Relaxed structures from a DFT study of W on Ga's site in GaAl7N8 (Cm)

They can include metastable forms and reference structures, such as a clean host or a free molecule. Learned potentials proposed many of the starting structures, and made any amorphous part.

A periodic cell (Al56Ga7N64W, charge +3), relaxed in r2SCAN:
128
Lattice="-10.0192 -6.2314 0.0014 10.0192 -6.2314 -0.0014 -0.0004 -6.2314 10.7936" pbc="T T T"
N -1.898 -9.347 0.003
W -9.96 -6.236 0.001
N -6.941 -6.231 0.005
Al -4.979 -6.231 0.001
N 3.106 -6.231 0.002
Al 4.999 -6.231 0
N 8.202 -6.231 -0.002
N -1.899 -3.117 0.003
N 3.046 -3.124 -0.001
N 0.608 -10.915 0.901
Al 2.626 -10.886 0.923
Al -7.393 -7.809 0.925
N -4.415 -7.763 0.926
Al -2.515 -7.779 0.918
N 0.615 -7.82 0.93
Al 2.51 -7.774 0.915
N 5.641 -7.744 0.919
N -4.415 -4.699 0.926
Al -2.515 -4.685 0.918
Al 2.51 -4.689 0.915
N 5.641 -4.718 0.918
N 0.615 -4.643 0.931
N 0.609 -1.551 0.903
Al -2.524 -10.828 0.954
Al 7.495 -7.866 0.953
Al -5.008 -10.911 2.712
N -1.883 -10.903 2.703
N 3.111 -10.909 2.709
Al 5.025 -10.905 2.719
N -6.908 -7.786 2.71
Al -4.994 -7.789 2.721
N -1.901 -7.795 2.701
Al -0.003 -7.782 2.71
N 3.118 -7.785 2.698
Al 5.011 -7.783 2.711
N 8.135 -7.792 2.702
N -1.901 -4.668 2.701
Al -0.003 -4.682 2.71
N 3.118 -4.679 2.697
Al -0.011 -14.033 2.798
Al -0.011 -10.894 2.797
Al -2.497 -12.463 3.615
N 0.603 -12.463 3.599
Al 2.515 -12.463 3.611
Al -7.481 -9.359 3.607
N -4.413 -9.352 3.599
Al 7.502 -9.359 3.607
Al -2.517 -9.336 3.608
N 0.638 -9.34 3.555
Al 2.538 -9.336 3.606
N 5.606 -9.342 3.597
N -4.382 -6.231 3.567
Al -2.487 -6.232 3.604
N 0.597 -6.232 3.597
Al 2.503 -6.232 3.594
N 5.642 -6.231 3.559
N 0.638 -3.124 3.555
Ga -5.007 -12.462 5.397
N -1.891 -12.463 5.399
Al 0.011 -12.463 5.42
N 3.058 -12.463 5.4
Ga 5.01 -12.462 5.403
Ga -10.016 -9.346 5.4
N -6.905 -9.345 5.402
Al -5 -9.347 5.403
N -1.945 -9.349 5.397
Ga 0.003 -9.348 5.398
N 3.114 -9.35 5.401
Al 5.019 -9.346 5.401
N 8.074 -9.346 5.396
N -1.896 -6.232 5.404
Al 0.007 -6.232 5.389
N 3.06 -6.232 5.393
Al -2.5 -14.016 6.302
N 0.621 -13.993 6.321
Al 2.518 -14.023 6.304
Al -7.493 -10.901 6.29
N -4.39 -10.873 6.32
Al -2.5 -10.91 6.302
N 0.622 -10.932 6.321
Al 2.518 -10.903 6.304
N 5.63 -10.873 6.325
Al 7.514 -10.906 6.285
N -4.39 -7.821 6.326
Al -2.506 -7.789 6.286
N 0.628 -7.75 6.319
Al 2.526 -7.794 6.289
N 5.629 -7.821 6.318
N 0.629 -4.713 6.318
Al -0.014 -17.062 8.042
Al -0.014 -7.864 8.043
N -1.898 -14.018 8.101
Al 0 -14.002 8.088
N 3.115 -14.019 8.101
N -6.911 -10.894 8.098
Al -4.996 -10.895 8.088
N -1.897 -10.909 8.101
Al 0 -10.924 8.088
N 3.115 -10.907 8.101
Al 5.008 -10.902 8.094
N 8.133 -10.907 8.1
Al -5.011 -7.792 8.095
N -1.887 -7.787 8.101
N 3.108 -7.801 8.097
Al 5.024 -7.799 8.086
Al 7.482 -12.463 8.902
Al -2.501 -15.568 8.986
N 0.596 -15.577 8.996
Al 2.508 -15.564 8.983
Al -7.377 -12.463 8.969
N -4.436 -12.463 8.994
Al -2.52 -12.463 8.986
N 0.623 -12.463 8.966
Al 2.519 -12.463 8.994
N 5.621 -12.463 9.007
Al -2.501 -9.358 8.986
Al 2.508 -9.361 8.984
N 5.633 -9.351 8.958
N -4.386 -9.343 8.96
N 0.596 -9.349 8.996
N 0.619 -6.231 9.003
N 3.045 -15.57 10.792
Ga 5.011 -15.567 10.784
Al -0.017 -15.493 10.758
N -1.969 -12.463 10.792
Ga -0.014 -12.463 10.792
Al -0.018 -9.433 10.758
Ga 5.012 -9.358 10.784

A periodic cell (Al56Ga7N64W, charge +1, atomic moments summing to 1.8 μB), relaxed in r2SCAN:
128
Lattice="-10.0192 -6.2314 0.0014 10.0192 -6.2314 -0.0014 -0.0004 -6.2314 10.7936" pbc="T T T"
N -1.907 -9.341 0.002
N -7.001 -6.232 0.001
Al -5.03 -6.231 0.001
N 3.113 -6.232 -0.002
Al 5.015 -6.231 0
N -1.907 -3.122 0.002
Al -2.492 -10.894 0.913
Al 2.551 -10.864 0.93
Al -7.468 -7.831 0.932
N -4.421 -7.753 0.921
Al -2.52 -7.786 0.91
N 0.615 -7.805 0.926
Al 2.508 -7.775 0.907
N 5.64 -7.75 0.921
Al 7.527 -7.801 0.912
N -4.421 -4.709 0.92
Al -2.52 -4.677 0.909
N 0.615 -4.658 0.926
Al 2.508 -4.689 0.907
N 5.64 -4.712 0.92
N 0.631 -10.798 0.965
N 0.631 -1.665 0.965
Al -5.004 -10.909 2.702
N -1.897 -10.9 2.706
N 3.112 -10.907 2.712
Al 5.013 -10.906 2.709
N -6.907 -7.788 2.714
Al -5.006 -7.787 2.711
N -1.906 -7.793 2.699
Al -0.004 -7.785 2.702
N 3.115 -7.785 2.697
Al 5.015 -7.785 2.701
N 8.123 -7.795 2.704
N -1.906 -4.671 2.699
Al -0.004 -4.678 2.702
N 3.115 -4.679 2.697
Al -0.012 -14.044 2.755
Al -0.012 -10.882 2.755
Al -2.495 -12.463 3.602
N 0.59 -12.463 3.594
Al 2.498 -12.463 3.599
Al -7.494 -9.357 3.605
Al 7.498 -9.352 3.595
N -4.421 -9.347 3.597
Al -2.522 -9.343 3.596
N 0.628 -9.335 3.568
Al 2.525 -9.338 3.603
N 5.599 -9.347 3.596
N -4.388 -6.231 3.563
Al -2.493 -6.232 3.601
N 0.589 -6.232 3.595
Al 2.495 -6.232 3.59
N 5.635 -6.231 3.56
N 0.628 -3.129 3.569
N -1.904 -12.463 5.399
Al 0 -12.463 5.406
N 3.046 -12.463 5.395
Ga 5.001 -12.462 5.398
N 3.107 -9.351 5.399
N -6.912 -9.344 5.401
Al -5.007 -9.347 5.399
N -1.961 -9.347 5.395
Ga -0.01 -9.349 5.396
Al 5.012 -9.346 5.397
N 8.058 -9.347 5.393
Ga 10.01 -9.345 5.394
N -1.904 -6.231 5.401
Al 0.002 -6.231 5.39
N 3.051 -6.232 5.392
Ga 5.005 -6.231 5.393
Al -2.507 -14.017 6.302
N 0.611 -13.989 6.322
Al 2.507 -14.023 6.305
Al -7.509 -10.898 6.292
N -4.398 -10.873 6.319
Al -2.507 -10.909 6.302
N 0.611 -10.936 6.321
Al 2.507 -10.903 6.305
N 5.619 -10.872 6.319
Al 7.508 -10.909 6.296
N -4.401 -7.821 6.32
Al -2.511 -7.786 6.297
N 0.618 -7.76 6.303
Al 2.511 -7.797 6.291
N 5.621 -7.82 6.317
N 0.617 -4.702 6.303
Al 10.006 -10.871 8.049
Al -0.013 -7.823 8.05
N -1.906 -14.016 8.099
Al -0.006 -14.012 8.096
N 3.111 -14.022 8.098
N -6.906 -10.891 8.09
Al -5.005 -10.896 8.093
N -1.906 -10.91 8.099
Al -0.006 -10.914 8.096
N 3.111 -10.905 8.098
Al 5.011 -10.905 8.097
N 8.122 -10.908 8.093
Al -5.008 -7.789 8.098
N -1.898 -7.787 8.094
N 3.113 -7.804 8.089
Al 5.014 -7.798 8.091
Al -7.453 -12.463 8.942
N 0.645 -6.231 8.867
Al -2.495 -15.577 8.99
N 0.589 -15.582 8.997
Al 2.5 -15.571 8.988
N -4.443 -12.463 9
Al -2.527 -12.463 8.991
N 0.621 -12.463 8.959
Al 2.518 -12.463 8.993
N 5.614 -12.463 8.998
Al 7.512 -12.463 8.979
Al 2.5 -9.355 8.987
N -4.385 -9.345 8.956
Al -2.495 -9.35 8.99
N 0.589 -9.344 8.997
N 5.634 -9.349 8.955
N 3.058 -15.565 10.788
Ga 5.015 -15.566 10.787
Al -0.014 -15.52 10.789
W -9.847 -12.463 10.789
N -1.973 -12.463 10.792
Ga -0.017 -12.463 10.79
N 8.129 -12.463 10.791
Al -0.014 -9.407 10.789
N 3.058 -9.361 10.788
Ga 5.015 -9.359 10.787

A periodic cell (Al56Ga7N64W, charge -1), relaxed in r2SCAN:
128
Lattice="-10.0192 -6.2314 0.0014 10.0192 -6.2314 -0.0014 -0.0004 -6.2314 10.7936" pbc="T T T"
Ga -4.996 -9.355 0.005
Al -0.02 -9.301 0.008
Ga 5.024 -9.339 0.004
W -9.482 -6.231 0.008
Al -5.025 -6.231 0
Ga -0.001 -6.232 0
N 3.131 -6.232 0.002
Al 5.046 -6.231 0.004
N 8.21 -6.232 0.001
Al -0.02 -3.163 0.009
Al -2.423 -10.932 0.892
Al 2.485 -10.897 0.916
Al -7.535 -7.798 0.917
N -4.396 -7.752 0.926
Al -2.509 -7.788 0.907
N 0.623 -7.792 0.924
Al 2.516 -7.788 0.9
N 5.67 -7.752 0.922
Al 7.597 -7.763 0.891
N -4.396 -4.711 0.925
Al -2.51 -4.676 0.907
N 0.623 -4.671 0.925
Al 2.517 -4.675 0.901
N 5.67 -4.711 0.922
N 0.619 -10.687 1.028
N 0.618 -1.777 1.029
Al -4.991 -10.907 2.692
N -1.91 -10.898 2.725
Al -0.021 -10.878 2.739
N 3.127 -10.909 2.71
N -6.892 -7.786 2.711
Al -5.008 -7.785 2.702
N -1.895 -7.793 2.7
Al 0.009 -7.791 2.701
N 3.121 -7.788 2.697
Al 5.028 -7.787 2.691
N 8.109 -7.797 2.723
Al 9.998 -7.818 2.738
Al -5.007 -4.678 2.702
N -1.895 -4.67 2.7
Al 0.009 -4.672 2.701
N 3.121 -4.676 2.697
Al -2.492 -12.463 3.603
N 0.582 -12.463 3.599
Al 2.488 -12.463 3.57
Al 2.526 -9.352 3.594
Al 7.502 -9.35 3.595
Al -7.493 -9.343 3.596
N -4.417 -9.346 3.598
Al -2.517 -9.344 3.596
N 0.63 -9.332 3.586
N 5.603 -9.349 3.597
N -4.373 -6.232 3.562
Al -2.481 -6.232 3.598
N 0.598 -6.232 3.599
Al 2.505 -6.232 3.59
N 5.633 -6.231 3.566
N 0.63 -3.132 3.587
N -1.898 -12.463 5.406
Al 0.009 -12.463 5.401
N 3.048 -12.463 5.386
Ga 5.001 -12.462 5.39
N -6.907 -9.346 5.401
Al -5.005 -9.346 5.398
N -1.96 -9.348 5.398
Ga -0.004 -9.346 5.399
N 3.112 -9.348 5.399
Al 5.014 -9.347 5.397
N 8.059 -9.347 5.397
Ga 10.015 -9.348 5.398
N -1.9 -6.231 5.401
Al 0.01 -6.231 5.401
N 3.049 -6.232 5.396
Ga 5.002 -6.231 5.398
Al -2.501 -14.017 6.305
N 0.616 -13.987 6.324
Al 2.514 -14.024 6.303
Al -7.512 -10.899 6.309
N -4.391 -10.872 6.319
Al -2.501 -10.909 6.305
N 0.616 -10.938 6.323
Al 2.514 -10.902 6.304
N 5.62 -10.874 6.319
Al 7.512 -10.91 6.303
N -4.399 -7.819 6.319
Al -2.507 -7.785 6.304
N 0.616 -7.77 6.301
Al 2.507 -7.796 6.307
N 5.628 -7.821 6.318
N 0.616 -4.692 6.3
Al -5.004 -14.025 8.099
N -1.892 -14.012 8.097
Al 0.009 -14.018 8.1
N 3.12 -14.025 8.1
N -6.889 -10.892 8.09
Al -5.004 -10.9 8.099
N -1.892 -10.914 8.097
Al 0.009 -10.907 8.1
N 3.12 -10.901 8.1
Al 5.027 -10.908 8.106
N 8.112 -10.895 8.088
Al 10.001 -10.891 8.064
Al -4.992 -7.785 8.107
N -1.908 -7.8 8.089
Al -0.018 -7.803 8.065
N 3.13 -7.804 8.089
N 0.651 -6.231 8.759
Al -2.489 -15.575 8.994
N 0.589 -15.578 8.998
Al 2.501 -15.592 9
Al -7.504 -12.463 8.968
N -4.414 -12.463 8.993
Al -2.515 -12.463 8.993
N 0.633 -12.463 8.958
Al 2.534 -12.463 8.998
N 5.641 -12.463 9.001
Al 7.58 -12.463 9.028
Al -2.489 -9.351 8.994
N -4.378 -9.348 8.956
N 0.589 -9.347 8.998
Al 2.501 -9.335 9.001
N 5.641 -9.345 8.955
N -1.914 -15.558 10.791
N 3.078 -15.57 10.79
N -6.912 -12.463 10.783
N -1.954 -12.463 10.79
N -1.915 -9.369 10.791
N 3.078 -9.356 10.79

A periodic cell (Al56Ga7N64W, charge -2, atomic moments summing to 3.6 μB), relaxed in r2SCAN:
128
Lattice="-10.0192 -6.2314 0.0014 10.0192 -6.2314 -0.0014 -0.0004 -6.2314 10.7936" pbc="T T T"
N -1.912 -9.325 0.007
N -6.846 -6.232 0.001
Al -4.963 -6.232 0.003
Ga 0.018 -6.231 0.001
N 3.142 -6.232 0.005
Al 5.107 -6.232 0
N -1.912 -3.138 0.007
Al -2.517 -10.885 0.918
Al 2.566 -10.907 0.909
Al -7.453 -7.787 0.91
N -4.372 -7.752 0.931
Al -2.481 -7.787 0.911
N 0.623 -7.828 0.905
Al 2.523 -7.792 0.895
Al 7.503 -7.809 0.916
N -4.372 -4.711 0.931
Al -2.481 -4.677 0.91
Al 2.523 -4.671 0.895
N 0.623 -4.635 0.905
N 0.75 -10.784 0.982
N 5.59 -7.796 0.951
N 5.59 -4.666 0.951
N 0.75 -1.68 0.982
Al -0.002 -13.975 2.654
Al -0.002 -10.951 2.654
Al -5.022 -10.899 2.712
N -1.916 -10.89 2.721
N 3.156 -10.915 2.718
N -6.864 -7.78 2.719
Al -4.98 -7.785 2.71
N -1.881 -7.793 2.705
Al 0.025 -7.808 2.689
N 3.098 -7.791 2.709
Al 4.998 -7.795 2.71
N 8.103 -7.805 2.72
Al -4.98 -4.678 2.71
N -1.882 -4.671 2.705
Al 0.024 -4.656 2.689
N 3.098 -4.672 2.709
Al -2.492 -12.463 3.591
N 0.616 -12.463 3.624
Al 2.51 -12.463 3.593
N 0.617 -9.368 3.564
Al 2.509 -9.362 3.591
Al 7.511 -9.35 3.595
Al -7.511 -9.332 3.592
N -4.413 -9.346 3.608
Al -2.508 -9.345 3.597
N 5.607 -9.348 3.607
N -4.354 -6.232 3.566
Al -2.46 -6.232 3.598
N 0.592 -6.232 3.598
Al 2.492 -6.231 3.599
N 5.625 -6.231 3.563
N 0.617 -3.096 3.564
N -1.898 -12.463 5.399
Al 0.012 -12.463 5.398
N 3.06 -12.463 5.4
N -6.918 -9.353 5.399
Al -5.012 -9.349 5.396
N -1.956 -9.347 5.393
Ga 0.001 -9.343 5.395
N 3.102 -9.341 5.398
Al 5.007 -9.345 5.395
N 8.063 -9.347 5.392
Ga -5.009 -6.231 5.39
N -1.895 -6.232 5.399
Al 0.016 -6.231 5.415
N 3.048 -6.231 5.405
Ga 5.003 -6.231 5.398
Ga 0.001 -3.119 5.395
Al -2.487 -14.019 6.302
N 0.618 -13.986 6.32
Al 2.508 -14.026 6.301
Al -7.525 -10.902 6.321
N -4.381 -10.872 6.313
Al -2.487 -10.906 6.302
N 0.618 -10.939 6.32
Al 2.508 -10.899 6.301
N 5.622 -10.868 6.305
Al 7.517 -10.905 6.292
N -4.398 -7.826 6.306
Al -2.502 -7.789 6.293
N 0.604 -7.766 6.336
Al 2.494 -7.791 6.32
N 5.638 -7.821 6.311
N 0.604 -4.696 6.336
Al -4.976 -14.028 8.095
N -1.881 -14.017 8.095
Al 0.023 -14.018 8.102
N 3.114 -14.028 8.087
N -6.858 -10.89 8.091
Al -4.976 -10.897 8.095
N -1.881 -10.91 8.095
Al 0.024 -10.908 8.102
N 3.114 -10.898 8.088
Al 5.009 -10.898 8.083
N 8.106 -10.903 8.067
Al -5.01 -7.796 8.085
N -1.914 -7.792 8.069
N 3.161 -7.805 8.089
Al 0 -17.16 8.167
Al 0 -7.766 8.167
N 0.768 -6.231 8.845
N 5.562 -12.463 8.941
N 5.656 -9.352 8.949
Al -2.47 -15.587 8.996
N 0.62 -15.56 8.984
Al 2.513 -15.584 8.986
Al -7.435 -12.463 8.989
N -4.386 -12.463 8.988
Al -2.484 -12.463 8.991
N 0.649 -12.463 8.956
Al 2.553 -12.463 9
Al 7.487 -12.463 8.96
N 0.62 -9.366 8.984
N -4.363 -9.342 8.95
Al -2.47 -9.339 8.996
Al 2.513 -9.342 8.986
Ga -4.997 -15.569 10.787
Al 0.009 -15.647 10.784
N 3.087 -15.577 10.776
N -1.943 -12.464 10.792
N 7.659 -12.463 10.783
W 9.752 -12.463 10.787
Ga -4.997 -9.356 10.787
Al 0.01 -9.28 10.784
N 3.087 -9.349 10.776

A periodic cell (Al56Ga7N64W, atomic moments summing to 2.4 μB), relaxed in r2SCAN:
128
Lattice="-10.0192 -6.2314 0.0014 10.0192 -6.2314 -0.0014 -0.0004 -6.2314 10.7936" pbc="T T T"
N -1.9 -9.35 0.008
N -6.949 -6.232 0.012
Al -5.015 -6.231 0.004
N -1.965 -6.232 0.001
Ga -0.008 -6.231 -0.001
N 3.113 -6.232 0.001
Al 5.019 -6.231 0.002
N -1.9 -3.114 0.008
W -0.015 -12.463 0.203
Al -2.514 -10.897 0.932
Al 2.564 -10.869 0.918
N 0.686 -10.74 0.947
Al -7.455 -7.827 0.919
N -4.406 -7.756 0.926
Al -2.509 -7.791 0.913
N 0.617 -7.799 0.926
Al 2.51 -7.777 0.909
N 5.618 -7.757 0.931
Al 7.505 -7.797 0.93
N -4.406 -4.706 0.925
Al -2.509 -4.672 0.913
N 0.617 -4.664 0.926
Al 2.51 -4.686 0.909
N 5.618 -4.705 0.931
N 0.686 -1.724 0.948
Al -0.018 -13.98 2.692
Al -5.015 -10.904 2.712
N -1.922 -10.894 2.72
Al -0.018 -10.946 2.692
N 3.123 -10.908 2.712
N -6.896 -7.787 2.713
Al -5.002 -7.786 2.714
N -1.902 -7.794 2.704
Al 0.002 -7.8 2.706
N 3.103 -7.788 2.706
Al 5.004 -7.79 2.71
N 8.097 -7.801 2.719
Al -5.002 -4.676 2.713
N -1.903 -4.669 2.704
Al 0.002 -4.663 2.706
N 3.103 -4.676 2.705
Al -2.503 -12.463 3.605
N 0.615 -12.463 3.637
Al 2.504 -12.463 3.604
N 0.609 -9.364 3.562
Al 2.504 -9.351 3.602
Al 7.499 -9.351 3.603
Al -7.515 -9.344 3.603
N -4.423 -9.344 3.605
Al -2.52 -9.343 3.605
N 5.596 -9.349 3.604
N -4.377 -6.231 3.567
Al -2.482 -6.231 3.601
N 0.583 -6.231 3.598
Al 2.487 -6.232 3.599
N 5.62 -6.231 3.567
N 0.61 -3.099 3.562
N -1.908 -12.463 5.405
Al 0.002 -12.462 5.41
N 3.06 -12.463 5.402
Ga 5.009 -12.462 5.401
Ga -0.008 -9.354 5.391
N -6.918 -9.345 5.403
Al -5.013 -9.347 5.403
N -1.963 -9.35 5.401
N 3.101 -9.35 5.402
Al 5.007 -9.346 5.402
N 8.057 -9.345 5.4
Ga 10.012 -9.34 5.39
N -1.905 -6.231 5.403
Al 0.004 -6.231 5.4
N 3.044 -6.231 5.401
Ga 4.996 -6.231 5.403
Al -2.508 -14.017 6.307
N 0.611 -13.987 6.325
Al 2.503 -14.022 6.306
Al -7.521 -10.899 6.305
N -4.402 -10.872 6.326
Al -2.508 -10.908 6.307
N 0.611 -10.937 6.325
Al 2.504 -10.904 6.306
N 5.622 -10.87 6.321
Al 7.515 -10.905 6.3
N -4.397 -7.822 6.322
Al -2.504 -7.789 6.301
N 0.607 -7.765 6.311
Al 2.498 -7.795 6.304
N 5.617 -7.821 6.325
N 0.608 -4.697 6.311
N -1.902 -14.016 8.102
Al -0.002 -14.014 8.093
N 3.11 -14.024 8.098
N -6.91 -10.899 8.101
Al -5.012 -10.901 8.103
N -1.902 -10.911 8.102
Al -0.002 -10.912 8.093
N 3.11 -10.902 8.098
Al 5.007 -10.901 8.096
N 8.118 -10.906 8.091
Al -5.012 -7.793 8.097
N -1.901 -7.789 8.092
Al -0.001 -7.788 8.087
N 3.109 -7.797 8.1
Al 5.007 -7.793 8.101
Al -0.001 -4.674 8.087
N 0.622 -6.232 8.913
Al -2.487 -15.581 8.994
N 0.59 -15.571 8.987
Al 2.497 -15.575 8.988
Al -7.515 -12.464 8.981
N -4.427 -12.463 9.002
Al -2.519 -12.463 8.993
N 0.623 -12.463 8.959
Al 2.522 -12.463 8.994
N 5.593 -12.463 8.988
Al 7.493 -12.463 8.954
N 0.59 -9.355 8.987
Al 2.497 -9.351 8.988
N -4.38 -9.346 8.958
Al -2.487 -9.345 8.993
N 5.64 -9.348 8.956
N 3.072 -15.558 10.783
Ga 5.017 -15.568 10.788
Al 0.007 -15.521 10.78
N 7.992 -12.463 10.766
Al 0.007 -9.405 10.78
N 3.072 -9.368 10.783
Ga 5.017 -9.357 10.788

A periodic cell (Al56Ga7N64W, charge +2, atomic moments summing to 0.9 μB), relaxed in r2SCAN:
128
Lattice="-10.0192 -6.2314 0.0014 10.0192 -6.2314 -0.0014 -0.0004 -6.2314 10.7936" pbc="T T T"
N -1.913 -9.341 0.004
W -9.907 -6.235 0.034
N -6.968 -6.232 0.009
Al -5.004 -6.232 0.003
N 3.107 -6.232 0
Al 5.005 -6.231 0.001
N 8.162 -6.233 0.019
N -1.913 -3.124 0.004
Al -2.509 -10.865 0.941
Al 2.582 -10.877 0.924
N 0.601 -10.835 0.902
Al -7.438 -7.817 0.926
N -4.421 -7.758 0.926
Al -2.522 -7.781 0.914
N 0.61 -7.811 0.926
Al 2.506 -7.776 0.91
Al 7.51 -7.832 0.94
N 5.639 -7.749 0.92
N -4.421 -4.704 0.926
Al -2.522 -4.683 0.914
N 0.61 -4.653 0.927
Al 2.506 -4.687 0.91
N 5.639 -4.714 0.92
N 0.598 -1.629 0.906
N -1.888 -10.897 2.709
N 3.11 -10.907 2.708
Al 5.018 -10.904 2.716
N -6.91 -7.788 2.709
Al -5.001 -7.79 2.717
N -1.905 -7.792 2.699
Al -0.006 -7.782 2.705
N 3.114 -7.784 2.697
Al 5.012 -7.784 2.706
N 8.131 -7.799 2.709
N -1.905 -4.671 2.699
Al -0.006 -4.681 2.705
N 3.114 -4.679 2.697
Al 5.012 -4.679 2.705
Al -0.009 -14.041 2.771
Al -0.008 -10.885 2.768
Al -2.489 -12.463 3.609
N 0.598 -12.463 3.583
Al 2.507 -12.463 3.602
Al -7.487 -9.357 3.607
N -4.413 -9.351 3.598
Al 7.505 -9.359 3.606
Al -2.514 -9.336 3.607
N 0.635 -9.336 3.559
Al 2.533 -9.337 3.605
N 5.606 -9.343 3.597
N -4.385 -6.231 3.564
Al -2.489 -6.232 3.602
N 0.594 -6.232 3.597
Al 2.5 -6.232 3.595
N 5.643 -6.231 3.558
N 0.634 -3.128 3.56
Ga -5.007 -12.462 5.396
N -1.893 -12.463 5.399
Al 0.01 -12.462 5.404
N 3.056 -12.463 5.395
Ga 5.01 -12.462 5.401
N -6.904 -9.347 5.401
Al -4.999 -9.345 5.402
N -1.949 -9.345 5.4
Ga 0 -9.344 5.399
N 3.115 -9.347 5.4
Al 5.02 -9.348 5.4
N 8.07 -9.349 5.399
N -1.898 -6.231 5.401
Al 0.006 -6.231 5.393
N 3.059 -6.231 5.394
Ga 0 -3.118 5.399
Al -2.499 -14.017 6.302
N 0.619 -13.99 6.313
Al 2.515 -14.024 6.301
Al -7.499 -10.9 6.296
N -4.389 -10.872 6.318
Al -2.499 -10.909 6.302
N 0.619 -10.935 6.313
Al 2.515 -10.902 6.301
N 5.63 -10.874 6.324
Al 7.518 -10.91 6.297
N -4.389 -7.819 6.325
Al -2.501 -7.784 6.298
N 0.625 -7.752 6.317
Al 2.52 -7.794 6.295
N 5.63 -7.821 6.316
N 0.625 -4.71 6.317
Al -0.009 -17.096 8.06
N -1.901 -14.015 8.1
Al -0.002 -14.008 8.084
N 3.115 -14.02 8.098
N -6.9 -10.891 8.095
Al -4.996 -10.895 8.09
N -1.9 -10.911 8.1
Al -0.002 -10.918 8.084
N 3.114 -10.905 8.098
Al 5.013 -10.907 8.097
N 8.129 -10.908 8.104
Al -5.006 -7.787 8.098
N -1.889 -7.786 8.105
Al -0.008 -7.827 8.061
N 3.119 -7.803 8.094
Al 5.023 -7.798 8.088
Al -2.498 -15.571 8.989
N 0.59 -15.574 8.988
Al 2.5 -15.569 8.982
Al -7.418 -12.462 8.96
N -4.44 -12.463 8.998
Al -2.525 -12.463 8.988
N 0.619 -12.463 8.958
Al 2.518 -12.463 8.991
N 5.622 -12.463 9.006
Al 7.509 -12.464 8.958
Al -2.497 -9.355 8.989
N 0.59 -9.351 8.989
Al 2.5 -9.356 8.982
N 5.633 -9.351 8.957
N -4.386 -9.342 8.958
N 0.658 -6.229 8.959
N 3.048 -15.569 10.789
Ga 5.011 -15.569 10.786
Al -0.027 -15.498 10.76
N -1.973 -12.463 10.79
Ga -0.019 -12.464 10.787
Al -0.026 -9.43 10.76
N 3.048 -9.357 10.789
Ga 5.011 -9.356 10.786

A periodic cell (Al28Ga3N32W, atomic moments summing to 2.4 μB), relaxed in r2SCAN:
64
Lattice="-5.0094 -6.2314 -5.3961 5.0094 -6.2314 5.3961 -5.0098 -6.2314 5.3975" pbc="T T T"
Al -5.025 -7.784 -2.722
N -4.408 -9.345 -1.87
Al -2.517 -9.339 -1.835
N -4.44 -6.226 -1.808
Al -2.536 -6.225 -1.821
N -6.976 -9.339 -0.028
Ga -5.029 -9.341 -0.044
N -1.944 -9.33 -0.029
N -1.983 -6.221 -0.024
N -1.925 -3.111 -0.014
Al -0.017 -3.107 -0.018
Al -7.47 -10.882 0.912
N -4.433 -10.927 0.901
Al -2.542 -10.875 0.876
N -4.412 -7.76 0.877
Al -2.519 -7.783 0.873
N 0.589 -7.829 0.875
Al -2.534 -4.664 0.885
N 0.591 -4.644 0.878
N 0.595 -1.604 0.914
N 0.667 -10.796 1.007
Al -5.032 -7.829 2.631
N -6.928 -14.004 2.679
Al -5.029 -14.002 2.677
N -1.913 -14.017 2.679
N -6.91 -10.899 2.705
Al -5.02 -10.905 2.689
N -1.917 -10.895 2.67
Al -0.018 -10.882 2.745
N -1.9 -7.803 2.662
Al -0.009 -7.801 2.654
N -1.907 -4.657 2.671
Al -0.013 -4.66 2.655
N -4.333 -6.278 3.409
N -4.4 -12.455 3.532
Al -2.447 -6.236 3.537
Al 2.451 -6.213 3.543
Al -2.525 -15.57 3.566
N -4.414 -15.541 3.553
Al -2.507 -12.46 3.568
N -4.435 -9.346 3.57
Al -2.531 -9.338 3.563
N 0.613 -9.325 3.561
Al 2.504 -9.335 3.585
N 0.55 -6.229 3.552
W -5.067 -18.51 5.259
Al -5.043 -15.613 5.341
Ga -5.038 -12.467 5.366
N -1.925 -12.458 5.37
Al -0.019 -12.451 5.391
N -1.983 -9.331 5.362
Ga -0.033 -9.341 5.39
N -1.944 -6.218 5.369
Al -0.009 -6.227 5.366
N 2.95 -6.242 5.372
Al -2.532 -14.013 6.265
Al -2.529 -10.898 6.257
N 0.582 -10.924 6.311
Al -2.538 -7.782 6.283
Al 2.47 -7.811 6.295
N 0.581 -7.748 6.297
N -1.947 -10.896 8.049
N -1.922 -14.008 8.071
Al -0.042 -10.888 8.116
